Relaxed crystal structures

MgTiS2 (P63/mmc), relaxed in r2SCAN:
{"group": "P6_3/mmc", "cell": {"a": 3.474, "c": 12.487}, "sites": [["Mg", "2a", 0, 0, 0], ["Ti", "2b", 0, 0, 0.25], ["S", "4f", "1/3", "2/3", 0.1263]]}

Mg3ZrS4 (P63/mmc), relaxed in r2SCAN:
{"group": "P6_3/mmc", "cell": {"a": 3.622, "c": 24.833}, "sites": [["Mg", "2a", 0, 0, 0], ["Mg", "4f", "1/3", "2/3", 0.1213], ["Zr", "2c", "1/3", "2/3", 0.25], ["S", "4f", "1/3", "2/3", 0.561], ["S", "4e", 0, 0, 0.1834]]}

Mg4ZrS5 (P63/mmc), relaxed in r2SCAN:
{"group": "P6_3/mmc", "cell": {"a": 3.633, "c": 30.838}, "sites": [["S", "2a", 0, 0, 0], ["Mg", "4f", "1/3", "2/3", 0.049], ["S", "4f", "1/3", "2/3", 0.598], ["Mg", "4e", 0, 0, 0.1465], ["S", "4f", "1/3", "2/3", 0.1965], ["Zr", "2b", 0, 0, 0.25]]}

Mg3Zr2S5 (P63/mmc), relaxed in r2SCAN:
{"group": "P6_3/mmc", "cell": {"a": 3.58, "c": 31.766}, "sites": [["Mg", "2a", 0, 0, 0], ["Mg", "4f", "1/3", "2/3", 0.0955], ["Zr", "4f", "1/3", "2/3", 0.1971], ["S", "4f", "1/3", "2/3", 0.5479], ["S", "4e", 0, 0, 0.1443], ["S", "2b", 0, 0, 0.25]]}

MgRuS2 (P-3m1), relaxed in r2SCAN:
{"group": "P-3m1", "cell": {"a": 3.687, "c": 5.469}, "sites": [["Ru", "1a", 0, 0, 0], ["Mg", "1b", 0, 0, 0.5], ["S", "2d", "1/3", "2/3", 0.2173]]}
